Relaxed structures: P42/mnm SnO2(100) on P42/ncm AuI(001)

6 cells of SnO2(100) on 5 of AuI(001), with [010] along [120]; the film is strained by +0.7% and −0.5% in the plane and −0.2% along its normal. The learned potential PET-MAD placed the film on the substrate, for up to three pairs of terminations. DFT then relaxed up to 6 Å on each side of the interface, with the rest of the substrate held and the rest of the film rigid, and the same atoms of each slab alone.

The strained slab of P42/mnm SnO2(100) alone (96 O and 48 Sn atoms), relaxed in r2SCAN+rVV10:
144
Lattice="4.2777 8.5554 0 -8.5554 4.2777 0 0 0 32" pbc="T T F"
O -0.336 1.576 6.648
O -3.188 3.002 6.648
O -6.039 4.428 6.648
O 1.803 5.855 6.648
O -1.048 7.281 6.648
O -3.9 8.707 6.648
Sn -1.495 2.824 7.687
Sn -4.346 4.25 7.687
Sn -7.198 5.675 7.687
Sn 0.644 7.102 7.687
Sn -2.207 8.528 7.687
Sn -5.059 9.954 7.687
O 0.425 3.099 8.556
O -2.427 4.525 8.556
O -5.279 5.95 8.556
O 2.564 7.377 8.556
O -0.288 8.803 8.556
O -3.139 10.229 8.556
O -2.105 1.602 9.181
O -4.957 3.028 9.181
O -7.809 4.454 9.181
O 0.034 5.88 9.181
O -2.818 7.306 9.181
O -5.67 8.732 9.181
Sn 1.03 4.307 10.082
Sn -1.822 5.733 10.082
Sn -4.674 7.159 10.082
Sn 3.168 8.585 10.082
Sn 0.317 10.011 10.082
Sn -2.535 11.437 10.082
O -0.81 4.192 11.008
O -3.662 5.618 11.008
O -6.514 7.044 11.009
O 1.328 8.47 11.008
O -1.523 9.896 11.009
O -4.375 11.322 11.008
O -0.45 1.347 11.512
O -3.302 2.773 11.512
O -6.154 4.199 11.512
O 1.689 5.625 11.512
O -1.163 7.051 11.512
O -4.015 8.477 11.512
Sn -1.468 2.875 12.445
Sn -4.32 4.301 12.445
Sn -7.172 5.727 12.445
Sn 0.671 7.153 12.445
Sn -2.181 8.579 12.445
Sn -5.033 10.005 12.445
O 0.351 2.958 13.407
O -2.501 4.384 13.407
O -5.353 5.809 13.407
O 2.49 7.235 13.407
O -0.362 8.661 13.407
O -3.214 10.087 13.407
O -2.145 1.532 13.854
O -4.997 2.958 13.854
O -7.849 4.383 13.854
O -0.006 5.809 13.854
O -2.858 7.235 13.854
O -5.71 8.661 13.854
Sn 1.027 4.302 14.816
Sn -1.824 5.728 14.816
Sn -4.676 7.154 14.816
Sn 3.166 8.58 14.816
Sn 0.314 10.006 14.816
Sn -2.537 11.432 14.816
O -0.793 4.218 15.775
O -3.645 5.644 15.775
O -6.497 7.07 15.775
O 1.345 8.496 15.775
O -1.506 9.921 15.775
O -4.358 11.347 15.775
O -0.436 1.366 16.226
O -3.288 2.792 16.226
O -6.14 4.218 16.226
O 1.703 5.644 16.226
O -1.149 7.07 16.226
O -4.001 8.495 16.226
Sn -1.468 2.875 17.186
Sn -4.32 4.301 17.186
Sn -7.172 5.727 17.186
Sn 0.671 7.153 17.186
Sn -2.181 8.579 17.186
Sn -5.033 10.005 17.186
O 0.351 2.958 18.148
O -2.501 4.384 18.148
O -5.353 5.809 18.148
O 2.49 7.235 18.148
O -0.362 8.661 18.148
O -3.214 10.087 18.148
O -2.145 1.532 18.595
O -4.997 2.958 18.595
O -7.849 4.383 18.595
O -0.006 5.809 18.595
O -2.858 7.235 18.595
O -5.71 8.661 18.595
Sn 1.027 4.302 19.556
Sn -1.824 5.728 19.556
Sn -4.676 7.154 19.556
Sn 3.166 8.58 19.556
Sn 0.314 10.006 19.556
Sn -2.537 11.432 19.556
O -0.806 4.202 20.491
O -3.658 5.628 20.491
O -6.51 7.053 20.491
O 1.333 8.479 20.491
O -1.519 9.905 20.491
O -4.371 11.331 20.491
O -0.453 1.343 20.995
O -3.305 2.769 20.995
O -6.157 4.195 20.995
O 1.686 5.621 20.995
O -1.166 7.047 20.995
O -4.018 8.473 20.995
Sn -1.465 2.882 21.924
Sn -4.317 4.308 21.924
Sn -7.169 5.734 21.924
Sn 0.674 7.16 21.924
Sn -2.178 8.586 21.924
Sn -5.03 10.012 21.924
O 0.387 3.023 22.828
O -2.465 4.449 22.828
O -5.317 5.875 22.828
O 2.526 7.301 22.828
O -0.326 8.727 22.828
O -3.178 10.153 22.828
O -2.075 1.668 23.444
O -4.927 3.094 23.444
O -7.779 4.519 23.444
O 0.064 5.945 23.444
O -2.788 7.371 23.444
O -5.64 8.797 23.444
Sn 1.001 4.256 24.321
Sn -1.851 5.681 24.321
Sn -4.703 7.107 24.321
Sn 3.139 8.533 24.321
Sn 0.288 9.959 24.321
Sn -2.564 11.385 24.321
O -0.688 4.445 25.366
O -3.54 5.87 25.366
O -6.392 7.296 25.366
O 1.451 8.722 25.366
O -1.401 10.148 25.366
O -4.253 11.574 25.366
